Relaxed structures from a DFT study of interstitial O near the interface of SiO2 on Si(001) under 1.5% biaxial compression

They can include metastable forms and reference structures, such as a clean host or a free molecule. Learned potentials proposed many of the starting structures, and made any amorphous part.

A periodic cell (H6O70Si133, charge +1, net moment 1 μB), relaxed in HSE06:
209
Lattice="10.7253 0 0 0 10.7253 0 0.5164 0.1638 30.357" pbc="T T T"
O 2.78 8.07 0.163
O 8.198 2.674 0.262
Si 4.352 4.039 0.616
Si 1.627 6.988 0.595
Si 3.898 9.182 0.62
Si 1.269 1.292 0.717
Si 7.15 1.524 0.779
Si 9.311 3.741 0.824
Si 7.332 7.259 0.789
Si 9.004 8.96 0.766
Si 2.782 5.323 1.861
Si 2.802 0.051 1.977
Si 8.208 5.445 2.005
Si 0.099 8.091 1.998
Si 5.496 8.092 1.982
Si 5.597 2.729 2.079
Si 8.19 10.681 2.141
Si 0.056 2.599 2.202
Si 4.152 6.662 3.284
Si 4.167 1.376 3.359
Si 1.477 4.043 3.357
Si 6.884 4.108 3.425
Si 9.576 6.705 3.416
Si 1.449 9.443 3.363
Si 9.493 1.266 3.549
Si 6.739 9.429 3.451
Si 2.82 2.711 4.747
Si 2.816 8.043 4.68
Si 8.161 8.057 4.749
Si 5.451 0.059 4.818
Si 8.17 2.713 4.813
Si 0.171 5.37 4.789
Si 5.479 5.403 4.77
Si 0.156 10.697 4.865
Si 9.54 4.036 6.149
Si 4.152 4.051 6.133
Si 1.504 6.736 6.122
Si 6.828 6.736 6.143
Si 4.113 9.388 6.114
Si 1.483 1.377 6.152
Si 6.814 1.388 6.168
Si 9.492 9.371 6.168
Si 0.138 2.707 7.543
Si 5.485 2.727 7.535
Si 2.825 5.4 7.524
Si 8.18 5.375 7.505
Si 0.138 8.041 7.516
Si 5.476 8.084 7.513
Si 2.797 10.732 7.515
Si 8.168 10.758 7.528
Si 4.131 1.373 8.858
Si 9.506 1.374 8.907
Si 1.481 4.059 8.892
Si 6.847 4.051 8.898
Si 4.156 6.743 8.907
Si 9.529 6.699 8.875
Si 1.455 9.398 8.891
Si 6.808 9.431 8.887
Si 5.455 0.065 10.25
Si 8.168 8.05 10.205
Si 2.824 2.713 10.257
Si 8.167 2.713 10.306
Si 5.515 5.398 10.268
Si 10.869 5.384 10.281
Si 2.8 8.079 10.294
Si 10.856 10.752 10.264
Si 1.498 1.362 11.618
Si 4.168 4.059 11.625
Si 6.861 6.739 11.628
Si 9.473 9.397 11.568
Si 4.133 9.466 11.64
Si 6.745 1.407 11.652
Si 9.541 4.052 11.663
Si 1.476 6.716 11.675
Si 5.505 8.112 12.946
Si 8.046 10.67 12.901
Si 10.897 2.678 12.995
Si 2.871 5.377 13.037
Si 8.201 5.411 13.029
Si 10.803 8.09 12.967
Si 2.822 0.078 13.069
Si 5.449 2.771 13.097
Si 9.421 1.271 14.144
Si 1.427 9.403 14.326
Si 1.576 3.965 14.383
Si 6.841 4.132 14.435
Si 4.237 6.797 14.351
Si 9.512 6.783 14.407
Si 6.793 9.377 14.416
Si 4.145 1.409 14.524
Si 8.215 2.631 15.58
Si 10.986 5.428 15.59
Si 10.681 10.692 15.591
Si 2.806 8.097 15.656
Si 5.704 5.691 15.82
Si 8.141 8.072 15.844
Si 5.51 10.753 15.823
Si 3.005 2.894 15.979
O 0.687 1.264 16.269
Si 9.608 4.041 16.761
Si 1.772 6.516 17.016
Si 7.152 1.175 17.079
Si 4.179 4.562 17.053
Si 3.951 9.522 17.065
Si 9.277 9.625 17.12
H 8.622 4.96 17.352
O 2.375 2.486 17.488
Si 6.826 7.001 17.499
O 2.955 5.532 17.555
O 8.233 10.791 17.611
Si 0.84 2.015 17.683
H 2.998 10.467 17.712
O 10.537 3.248 17.86
O 1.082 7.164 18.326
O 6.62 1.998 18.37
O 4.985 4.059 18.37
O 9.818 8.869 18.464
Si 5.257 8.401 18.608
O 0.492 0.985 18.861
Si 6.216 3.36 19.134
O 9.495 6.31 19.212
Si 10.507 7.575 19.171
O 7.506 4.335 19.271
Si 7.927 5.905 19.407
O 5.88 9.647 19.489
O 4.573 7.395 19.716
Si 10.787 1.129 20.416
O 5.707 3.02 20.603
O 10.991 7.989 20.65
O 9.189 1.034 20.711
O 0.593 2.55 20.919
O 4.539 0.718 21.03
O 7.666 6.275 20.98
Si 5.542 10.188 20.985
O 0.761 10.588 21.134
O 3.158 2.899 21.313
Si 4.427 7.479 21.335
Si 4.611 2.263 21.501
Si 10.83 9.219 21.682
O 6.921 10.656 21.651
O 1.46 4.85 21.784
O 2.922 7.091 21.757
O 4.822 8.982 21.788
Si 8.485 0.139 21.876
Si 1.681 3.239 21.878
O 9.235 9.433 21.889
O 5.393 6.451 22.1
Si 6.903 5.984 22.385
Si 2.272 5.927 22.663
O 6.93 4.426 22.833
O 5.147 2.431 23.02
O 0.826 8.939 23.083
O 8.686 0.838 23.311
O 1.423 2.643 23.353
O 3.442 5.098 23.408
O 7.48 6.838 23.637
Si 6.159 3.403 23.829
O 1.377 6.533 23.855
H 1.878 3.019 24.109
Si 0.631 7.892 24.284
O 9.813 7.552 24.458
Si 8.026 1.123 24.747
O 7.182 2.49 24.667
O 5.331 4.258 24.928
Si 3.899 4.986 24.941
Si 8.39 7.051 24.952
O 7.077 10.607 25.199
O 2.754 4.064 25.629
O 4.01 6.433 25.63
O 1.194 8.501 25.648
O 9.229 1.327 25.803
O 8.545 5.657 25.776
O 7.814 8.179 25.963
O 5.311 8.72 26.041
Si 6.778 9.39 26.219
H 2.734 10.449 26.15
O 0.747 2.618 26.484
Si 4.442 7.534 26.727
Si 2.052 9.299 26.751
Si 9.985 2.159 26.944
Si 2.029 3.475 26.936
O 9.162 3.512 27.279
Si 8.818 5.093 27.262
O 3.134 8.239 27.355
O 3.068 2.506 27.696
O 5.199 4.09 27.748
O 6.878 9.99 27.732
O 1.654 4.697 27.918
O 10.051 5.927 27.936
O 5.289 6.757 27.875
O 1.069 9.819 27.924
O 5.356 1.404 28.055
O 10.137 1.168 28.22
O 7.498 5.316 28.158
Si 4.519 2.745 28.345
Si 5.921 5.38 28.428
Si 6.109 0.186 28.807
Si 0.576 5.448 28.846
Si 10.824 10.609 28.927
O 9.734 9.577 29.55
O 1.341 6.644 29.617
O 5.045 10.006 29.627
H 7.566 7.182 29.717
O 7.139 0.864 29.843
O 4.382 3.023 29.94
O 10.729 4.403 29.931
O 5.673 5.289 30.039
H 2.305 2.409 30.096
O 0.902 0.36 30.246

A periodic cell (H6O70Si133, charge -1, net moment 1 μB), relaxed in HSE06:
209
Lattice="10.7253 0 0 0 10.7253 0 0.5164 0.1638 30.357" pbc="T T T"
O 2.789 8.061 0.16
O 8.196 2.669 0.264
Si 4.375 4.041 0.631
Si 1.641 6.983 0.627
Si 3.9 9.178 0.636
Si 1.275 1.302 0.734
Si 7.152 1.522 0.808
Si 7.351 7.257 0.81
Si 9.019 8.962 0.793
Si 9.305 3.73 0.85
Si 2.796 5.312 1.862
Si 2.799 0.039 1.982
Si 8.217 5.437 2.019
Si 0.113 8.082 2.012
Si 5.504 8.087 1.984
Si 5.604 2.725 2.092
Si 0.047 2.584 2.218
Si 8.193 10.676 2.153
Si 4.168 6.647 3.296
Si 4.173 1.36 3.369
Si 1.489 4.025 3.363
Si 6.898 4.095 3.447
Si 9.59 6.69 3.431
Si 1.46 9.429 3.387
Si 6.748 9.414 3.465
Si 9.501 1.245 3.577
Si 2.829 2.692 4.747
Si 2.827 8.022 4.68
Si 5.457 0.039 4.822
Si 8.178 2.691 4.821
Si 0.186 5.349 4.793
Si 5.489 5.383 4.775
Si 8.171 8.04 4.75
Si 0.168 10.681 4.875
Si 4.164 4.025 6.14
Si 1.521 6.713 6.133
Si 4.124 9.361 6.123
Si 1.501 1.358 6.164
Si 6.824 1.364 6.182
Si 9.554 4.01 6.157
Si 6.842 6.713 6.151
Si 9.505 9.346 6.177
Si 0.152 2.681 7.542
Si 5.493 2.699 7.535
Si 8.192 5.347 7.501
Si 2.843 5.372 7.521
Si 0.146 8.014 7.514
Si 5.49 8.056 7.512
Si 2.809 10.705 7.513
Si 8.182 10.729 7.527
Si 4.147 1.335 8.864
Si 9.529 1.336 8.911
Si 1.493 4.035 8.892
Si 6.863 4.019 8.899
Si 4.182 6.704 8.913
Si 9.54 6.667 8.877
Si 1.466 9.369 8.893
Si 6.824 9.397 8.892
Si 2.824 2.672 10.238
Si 8.173 8.006 10.205
Si 5.482 10.758 10.248
Si 8.19 2.679 10.289
Si 5.54 5.359 10.274
Si 10.884 5.361 10.275
Si 2.816 8.043 10.273
Si 10.865 10.708 10.271
Si 1.507 1.328 11.621
Si 4.177 4.003 11.604
Si 9.479 9.341 11.577
Si 4.157 9.415 11.621
Si 6.793 1.363 11.651
Si 9.56 4.016 11.65
Si 1.488 6.7 11.67
Si 6.892 6.689 11.656
Si 5.515 8.07 12.946
Si 8.081 10.626 12.92
Si 10.895 2.646 12.986
Si 2.875 5.329 12.992
Si 10.813 8.051 12.985
Si 2.847 10.746 13.033
Si 5.477 2.723 13.061
Si 8.254 5.362 13.053
Si 9.448 1.235 14.174
Si 1.574 3.947 14.347
Si 4.221 6.736 14.323
Si 1.415 9.408 14.321
Si 6.848 4.082 14.418
Si 6.804 9.329 14.427
Si 4.204 1.317 14.47
Si 9.583 6.711 14.464
Si 8.144 2.533 15.568
Si 2.742 8.004 15.571
Si 0.29 5.327 15.68
Si 10.784 10.77 15.665
Si 3.053 2.827 15.826
Si 5.728 5.673 15.771
Si 8.192 8.038 15.824
Si 5.479 10.648 15.866
O 0.833 1.229 16.405
Si 9.771 3.665 16.698
Si 4.222 4.472 16.932
Si 3.845 9.389 17.045
Si 7.166 1.054 17.113
Si 9.37 9.578 17.072
O 2.5 2.487 17.343
O 3.076 5.491 17.515
Si 6.818 6.998 17.451
Si 0.838 2.488 17.625
O 8.258 10.663 17.626
Si 1.461 5.423 17.746
H 2.911 10.354 17.686
H 9.081 4.394 17.766
O 5.042 3.871 18.198
O 10.017 8.77 18.349
O 6.72 1.878 18.451
O 1.037 4.062 18.493
O 1.112 6.798 18.547
Si 5.226 8.362 18.585
O 11.023 1.53 18.847
Si 6.223 3.275 19.087
O 9.398 6.312 19.227
Si 10.524 7.47 19.179
O 7.448 4.32 19.267
Si 7.84 5.894 19.371
O 5.786 9.664 19.449
O 4.66 7.338 19.753
Si 10.645 1.313 20.37
O 5.614 3.039 20.55
O 9.046 1.159 20.691
O 10.922 7.983 20.659
O 7.553 6.284 20.942
Si 5.444 10.232 20.93
O 0.604 10.64 20.86
O 4.427 0.755 20.989
O 0.423 2.56 21.23
O 3.057 2.946 21.31
Si 4.427 7.5 21.349
Si 4.515 2.302 21.452
Si 10.726 9.312 21.541
O 6.808 10.726 21.616
O 2.911 7.094 21.707
Si 8.378 0.206 21.815
O 4.738 9.034 21.758
O 9.127 9.501 21.759
O 1.374 4.893 21.875
Si 1.621 3.282 21.985
O 5.382 6.559 22.242
Si 6.89 6.02 22.389
Si 2.217 6.006 22.667
O 6.882 4.456 22.826
O 5.071 2.475 22.972
O 0.723 9.13 22.969
O 8.608 0.825 23.29
O 3.369 5.18 23.446
O 1.527 2.723 23.497
O 7.604 6.841 23.596
Si 6.094 3.42 23.792
O 1.341 6.729 23.805
H 2.02 3.15 24.199
Si 0.631 8.115 24.207
O 7.105 2.491 24.631
O 9.835 7.778 24.551
Si 7.978 1.142 24.727
O 5.284 4.276 24.906
Si 8.442 7.117 24.945
Si 3.869 5.031 24.956
O 7.051 10.625 25.226
O 1.323 8.783 25.483
O 2.736 4.109 25.664
O 4.009 6.466 25.655
O 9.197 1.393 25.758
O 8.658 5.721 25.753
O 7.741 8.17 25.959
O 5.263 8.768 26.099
Si 6.747 9.408 26.245
H 2.859 10.578 26.357
O 0.737 2.627 26.518
Si 4.402 7.564 26.767
Si 2.078 9.405 26.758
Si 9.954 2.185 26.931
Si 2.018 3.488 26.964
Si 8.835 5.14 27.249
O 9.148 3.552 27.262
O 3.064 8.247 27.353
O 3.076 2.521 27.701
O 5.204 4.105 27.741
O 6.884 9.999 27.754
O 1.645 4.705 27.947
O 5.235 6.778 27.917
O 0.996 9.838 27.873
O 10.052 5.947 27.976
O 5.362 1.411 28.053
O 7.477 5.384 28.077
O 10.065 1.17 28.191
Si 4.531 2.757 28.348
Si 5.914 5.402 28.427
Si 6.104 0.195 28.829
Si 0.571 5.45 28.888
Si 10.793 10.637 28.913
O 1.34 6.643 29.649
O 9.738 9.6 29.573
O 5.032 10.011 29.63
H 7.602 7.175 29.734
O 7.129 0.87 29.863
O 4.409 3.032 29.938
O 10.723 4.388 29.947
O 5.713 5.277 30.037
O 0.927 0.423 30.175
H 2.346 2.455 30.167

A periodic cell (H12O139Si266), relaxed in HSE06:
417
Lattice="10.7253 10.7253 0 -10.7253 10.7253 0 0.5164 0.1638 30.357" pbc="T T T"
O -7.951 8.061 0.156
O 2.785 8.061 0.166
O -2.526 2.666 0.262
O -2.536 13.389 0.255
Si 1.636 6.981 0.624
Si -6.837 9.173 0.632
Si 3.901 9.174 0.637
Si -6.376 14.759 0.636
Si 4.366 14.76 0.624
Si 1.625 17.703 0.608
Si 1.267 1.289 0.742
Si 1.276 12.006 0.725
Si -1.416 3.727 0.845
Si -3.387 7.25 0.807
Si -1.715 8.956 0.788
Si -3.578 12.241 0.798
Si 7.152 12.242 0.796
Si -1.423 14.453 0.828
Si -3.392 17.976 0.809
Si -1.72 19.681 0.787
Si 2.783 5.314 1.875
Si 2.787 16.04 1.854
Si -2.515 5.432 2.017
Si -5.232 8.084 1.983
Si 0.102 8.082 2.01
Si 5.496 8.083 1.993
Si -7.928 10.762 1.988
Si 2.803 10.764 1.986
Si -2.518 16.154 2.01
Si 0.098 18.803 2.002
Si -2.536 10.675 2.149
Si -5.131 13.441 2.084
Si 5.6 13.443 2.084
Si 0.051 2.59 2.222
Si 8.189 10.675 2.15
Si 0.048 13.309 2.198
Si -6.572 6.65 3.291
Si 4.156 6.651 3.302
Si 1.477 4.032 3.374
Si -3.841 4.095 3.441
Si -1.146 6.691 3.429
Si -9.281 9.428 3.377
Si 1.45 9.434 3.38
Si -6.561 12.089 3.369
Si 4.168 12.091 3.368
Si -3.844 14.821 3.437
Si 1.479 14.752 3.351
Si -1.149 17.414 3.421
Si -3.989 9.42 3.458
Si 6.74 9.421 3.463
Si -1.23 11.98 3.563
Si 9.494 11.977 3.572
Si -7.911 8.029 4.68
Si -2.566 8.047 4.749
Si 2.816 8.031 4.686
Si 2.817 13.425 4.745
Si -2.563 18.768 4.748
Si -2.556 2.699 4.821
Si -5.25 5.39 4.771
Si 0.17 5.356 4.801
Si -5.276 10.771 4.821
Si 5.45 10.771 4.824
Si -7.905 13.422 4.753
Si -2.557 13.425 4.813
Si -5.245 16.112 4.775
Si 0.173 16.077 4.783
Si -10.568 10.681 4.87
Si 0.156 10.689 4.868
Si -3.9 6.723 6.146
Si 1.506 6.722 6.134
Si -6.615 9.374 6.12
Si 4.114 9.374 6.125
Si -6.57 14.76 6.143
Si 4.149 14.763 6.138
Si -3.895 17.446 6.149
Si 1.503 17.443 6.124
Si -1.184 4.017 6.166
Si -1.233 9.36 6.173
Si -9.238 12.082 6.161
Si -3.912 12.102 6.175
Si 1.484 12.09 6.16
Si 6.812 12.1 6.18
Si -1.183 14.746 6.153
Si -1.233 20.078 6.175
Si 0.141 2.677 7.545
Si -2.551 5.363 7.505
Si 2.828 5.383 7.525
Si 0.133 8.029 7.515
Si -5.251 8.071 7.512
Si 5.48 8.066 7.514
Si -7.924 10.718 7.521
Si -2.558 10.745 7.526
Si 2.795 10.72 7.515
Si 8.166 10.737 7.528
Si -5.238 13.436 7.538
Si 0.137 13.419 7.542
Si 5.478 13.438 7.533
Si -2.543 16.084 7.504
Si 2.822 16.11 7.522
Si 0.135 18.747 7.513
Si 1.489 4.027 8.89
Si -1.2 6.688 8.878
Si 4.163 6.723 8.912
Si -3.919 9.419 8.888
Si 1.452 9.384 8.892
Si 6.81 9.411 8.895
Si -6.583 12.079 8.871
Si -1.219 12.085 8.91
Si 4.127 12.083 8.864
Si 9.506 12.069 8.916
Si -3.874 14.76 8.903
Si 1.478 14.77 8.897
Si 6.839 14.763 8.898
Si -1.196 17.406 8.881
Si 4.152 17.454 8.908
Si 1.452 20.106 8.889
Si -2.564 8.042 10.205
Si 5.451 10.772 10.245
Si -2.557 18.753 10.212
Si 0.139 5.348 10.255
Si 2.799 8.06 10.282
Si 0.128 10.739 10.262
Si -5.255 10.778 10.263
Si -7.891 13.418 10.263
Si -2.555 13.423 10.308
Si 2.816 13.422 10.257
Si 8.159 13.417 10.292
Si -5.203 16.104 10.273
Si 0.143 16.094 10.284
Si 5.506 16.108 10.265
Si 2.796 18.793 10.287
Si 0.126 21.441 10.273
Si -1.194 4.03 11.646
Si -3.872 6.725 11.623
Si 1.482 6.665 11.639
Si -1.255 9.389 11.572
Si 4.126 9.449 11.634
Si 9.477 9.354 11.596
Si -6.595 9.451 11.635
Si -9.23 12.064 11.613
Si 1.491 12.073 11.625
Si 6.744 12.114 11.646
Si -6.535 14.755 11.64
Si 4.158 14.768 11.628
Si -3.859 17.442 11.642
Si -3.952 12.112 11.677
Si -1.185 14.762 11.67
Si 1.474 17.433 11.675
Si 0.064 8.015 12.907
Si -5.224 8.104 12.941
Si 5.497 8.096 12.939
Si -2.634 10.679 12.949
Si 8.046 10.657 12.896
Si 0.161 2.658 12.973
Si -2.539 5.382 13.011
Si 2.874 5.35 13.027
Si 0.175 13.4 13.004
Si -2.519 16.113 13.048
Si 2.867 16.101 13.034
Si 0.073 18.758 13.008
Si -7.909 10.781 13.061
Si 2.807 10.775 13.063
Si -5.249 13.474 13.125
Si 5.439 13.472 13.089
Si 9.417 11.99 14.138
Si 1.41 9.31 14.248
Si -1.268 12.02 14.22
Si 4.226 6.781 14.342
Si 4.231 17.517 14.349
Si 1.422 20.111 14.326
Si 1.56 3.944 14.362
Si -1.228 6.752 14.383
Si -3.938 9.373 14.409
Si 6.78 9.373 14.402
Si 1.555 14.716 14.389
Si 6.828 14.837 14.424
Si -6.588 12.11 14.519
Si 4.126 12.119 14.516
Si -3.857 14.841 14.478
Si -1.21 17.439 14.476
Si 0.249 5.407 15.572
Si 2.792 8.082 15.647
Si 0.003 10.59 15.554
Si 10.68 10.686 15.578
Si 8.203 13.341 15.572
Si -2.482 13.368 15.679
Si 0.216 16.056 15.732
Si 2.789 18.801 15.662
Si -5.019 5.685 15.81
Si 5.694 5.685 15.815
Si -2.596 8.051 15.819
Si 8.134 8.074 15.827
Si -5.231 10.732 15.832
Si 5.496 10.743 15.82
Si 2.985 2.877 15.948
Si 3.01 13.644 15.944
O 0.706 1.24 16.269
O 1.063 11.604 16.282
Si -1.125 4.025 16.75
Si -0.78 14.347 16.93
Si 4.157 4.544 17.019
Si 1.76 6.495 16.994
Si 4.187 15.291 17.049
Si 1.773 17.218 17.034
Si -6.785 9.492 17.077
Si 3.929 9.519 17.058
Si -1.458 9.601 17.083
Si 9.273 9.624 17.1
Si -3.586 11.871 17.089
Si 7.142 11.885 17.069
H -2.102 4.945 17.354
Si 0.8 12.72 17.427
O 2.319 13.302 17.45
O 2.376 2.491 17.478
O 2.942 5.513 17.542
Si -3.901 6.996 17.488
Si 6.803 7.028 17.466
O -2.507 10.75 17.602
O 8.227 10.781 17.608
O 2.985 16.272 17.582
Si 0.846 2.008 17.674
H -7.728 10.438 17.735
H 3.006 10.458 17.747
O -0.196 3.231 17.849
O 1.074 7.133 18.315
O -5.791 14.713 18.332
H -1.198 14.741 18.282
O -0.909 8.851 18.431
O -4.105 12.687 18.4
O 6.622 12.704 18.373
O 4.981 14.759 18.364
O 1.093 17.878 18.351
O -0.888 19.609 18.448
Si -5.455 8.394 18.616
Si 5.245 8.408 18.588
O 0.252 11.957 18.741
O 0.508 0.992 18.867
Si -0.229 7.56 19.143
Si -4.526 14.082 19.09
Si 6.216 14.069 19.126
O -3.264 15.102 19.14
O -1.24 6.296 19.214
O -1.269 17.056 19.152
Si -0.229 18.303 19.152
O -3.223 4.321 19.268
Si -2.813 5.896 19.387
Si -2.839 16.661 19.354
O -4.848 9.667 19.479
O 5.861 9.658 19.475
O 4.593 7.389 19.708
O -6.09 7.392 19.762
Si -0.025 11.967 20.328
Si 0.069 1.135 20.417
O 0.246 8.005 20.618
O 5.706 13.735 20.6
O -5 13.812 20.592
O 0.227 18.7 20.648
O 9.196 11.776 20.718
O -1.602 11.888 20.726
O 0.605 2.551 20.931
Si -5.214 10.25 20.95
O 0.688 10.642 20.93
O 0.579 13.336 20.89
O -3.078 16.968 20.947
O -3.094 6.274 20.956
Si 5.536 10.194 20.973
O 4.522 11.442 21.044
O -6.209 11.515 20.953
O -9.974 10.579 21.128
O 3.164 2.984 21.282
Si 4.436 7.477 21.322
O 3.152 13.63 21.307
Si -6.274 7.535 21.371
Si -6.117 13.048 21.459
Si 4.605 12.991 21.498
Si 0.062 9.293 21.569
O -3.851 10.734 21.64
O 6.915 10.678 21.629
O 2.922 7.107 21.723
Si 0.083 19.939 21.671
O 1.421 4.882 21.79
O 4.838 8.977 21.782
O -5.954 9.07 21.773
O -1.533 9.503 21.777
O 1.479 15.606 21.774
O 2.948 17.841 21.772
Si 1.685 3.275 21.871
O 9.216 9.441 21.881
Si -2.283 10.932 21.853
Si 8.478 10.879 21.871
Si 1.676 13.991 21.859
O 5.388 6.443 22.101
O -5.288 6.584 22.211
Si -3.791 6.028 22.399
Si -3.823 16.701 22.369
Si 2.232 5.981 22.646
Si 2.292 16.672 22.666
O -3.825 4.468 22.842
O -3.791 15.149 22.837
O 0.778 9.073 22.985
O -5.597 13.176 22.988
O 5.138 13.174 23.017
O 0.805 19.658 23.071
O 1.463 2.664 23.346
O -2.065 11.555 23.319
O 8.672 11.563 23.314
O 1.397 13.393 23.329
O 3.379 5.154 23.426
O 3.457 15.831 23.406
O -3.085 6.853 23.601
O -3.228 17.562 23.607
O 1.314 6.655 23.779
Si -4.588 14.132 23.82
Si 6.146 14.149 23.829
O 1.395 17.271 23.859
H 1.901 3.056 24.105
H 1.851 13.756 24.093
Si 0.66 8.057 24.225
Si 0.631 18.622 24.283
O -0.906 18.261 24.465
O -0.866 7.768 24.58
O 7.18 13.235 24.65
Si 8.013 11.861 24.748
O -3.586 13.203 24.665
Si -2.726 11.845 24.755
Si 3.868 5.005 24.945
O -5.429 14.997 24.9
O 5.319 14.984 24.942
Si 3.888 15.714 24.948
Si -2.342 17.778 24.943
Si -2.263 7.108 24.967
O -3.666 10.598 25.21
O 7.054 10.627 25.204
O 1.383 8.701 25.492
O 2.731 4.073 25.629
O 3.993 6.441 25.649
O 2.733 14.792 25.618
O 3.995 17.16 25.638
O 1.19 19.257 25.634
O -2.063 5.702 25.757
O -1.518 12.064 25.798
O 9.215 12.069 25.801
O -2.204 16.39 25.777
O 7.801 8.196 25.931
O -2.965 8.159 25.977
O -5.451 8.73 26.062
O 5.299 8.724 26.051
Si -3.977 9.387 26.238
Si 6.765 9.401 26.222
H -7.982 10.451 26.178
H 2.854 10.559 26.343
O 0.745 2.607 26.489
O 0.739 13.336 26.484
Si -6.309 7.532 26.746
Si 4.431 7.54 26.748
Si -8.688 9.308 26.764
Si 2.105 9.372 26.765
Si 2.021 3.472 26.944
Si -0.753 12.884 26.947
Si 2.019 14.2 26.936
Si -0.748 2.165 26.95
O -1.556 3.533 27.266
Si -1.879 5.12 27.255
O -1.571 14.244 27.267
Si -1.916 15.825 27.265
O 3.119 8.245 27.367
O 3.099 18.952 27.364
O -3.863 9.989 27.744
O 6.874 9.992 27.733
O -7.652 13.232 27.687
O 3.071 13.238 27.686
O -5.528 14.819 27.746
O 5.206 14.81 27.74
O 1.644 4.691 27.924
O -5.465 6.751 27.889
O 5.284 6.759 27.885
O 1.007 9.797 27.869
O 1.64 15.422 27.911
O -0.677 16.656 27.927
O 1.04 20.555 27.918
O -0.666 5.939 27.973
O -3.236 5.35 28.087
O -5.37 12.132 28.06
O 5.348 12.121 28.056
O -0.606 11.887 28.214
O 10.114 11.896 28.221
O -3.234 16.046 28.158
Si 4.521 13.47 28.348
Si -6.206 13.474 28.352
Si -4.81 16.105 28.443
Si 5.923 16.103 28.423
Si -4.629 10.911 28.827
Si 6.105 10.909 28.821
Si 0.582 5.44 28.878
Si 0.091 10.602 28.919
Si 10.807 10.617 28.94
Si 0.566 16.17 28.853
O 1.359 6.629 29.638
O -0.987 9.581 29.567
O 9.728 9.581 29.564
O -5.702 10.006 29.63
O 5.044 9.997 29.634
O 1.336 17.359 29.621
H -3.142 7.168 29.733
H -3.159 17.903 29.735
O 7.137 11.592 29.846
O 0.006 4.385 29.944
O -3.596 11.581 29.856
O -6.349 13.756 29.94
O 4.385 13.754 29.935
O -0.019 15.118 29.918
O -5.055 16.008 30.047
O 5.708 15.992 30.032
H 2.314 2.413 30.132
H 2.323 13.146 30.132
O -9.823 11.102 30.238
O 0.95 11.084 30.194
